Relaxed crystal structures

Sr2CuOsO6 (I4/m), relaxed in r2SCAN:
{"group": "I4/m", "cell": {"a": 5.342, "c": 8.6}, "sites": [["Sr", "4d", 0, 0.5, 0.25], ["Cu", "2a", 0, 0, 0], ["Os", "2b", 0, 0, 0.5], ["O", "4e", 0, 0, 0.2742], ["O", "8h", 0.1979, 0.3096, 0]]}

Sr2CuRhO6 (I4/m), relaxed in r2SCAN:
{"group": "I4/m", "cell": {"a": 5.428, "c": 8.121}, "sites": [["Sr", "4d", 0, 0.5, 0.25], ["Cu", "2a", 0, 0, 0], ["Rh", "2b", 0, 0, 0.5], ["O", "4e", 0, 0, 0.2602], ["O", "8h", 0.2031, 0.3004, 0]]}

Ba2CuIrO6 (I4/mmm), relaxed in r2SCAN:
{"group": "I4/mmm", "cell": {"a": 5.556, "c": 8.598}, "sites": [["Ba", "4d", 0, 0.5, 0.25], ["Cu", "2a", 0, 0, 0], ["Ir", "2b", 0, 0, 0.5], ["O", "4e", 0, 0, 0.2754], ["O", "8h", 0.2525, 0.2525, 0]]}

La2CuMnO6 (I4/m), relaxed in r2SCAN:
{"group": "I4/m", "cell": {"a": 5.354, "c": 8.093}, "sites": [["La", "4d", 0, 0.5, 0.25], ["Cu", "2a", 0, 0, 0], ["Mn", "2b", 0, 0, 0.5], ["O", "4e", 0, 0, 0.2675], ["O", "8h", 0.2023, 0.3059, 0]]}

Sr2CuPtO6 (I4/m), relaxed in r2SCAN:
{"group": "I4/m", "cell": {"a": 5.43, "c": 8.235}, "sites": [["Sr", "4d", 0, 0.5, 0.25], ["Cu", "2a", 0, 0, 0], ["Pt", "2b", 0, 0, 0.5], ["O", "4e", 0, 0, 0.2588], ["O", "8h", 0.1954, 0.3041, 0]]}
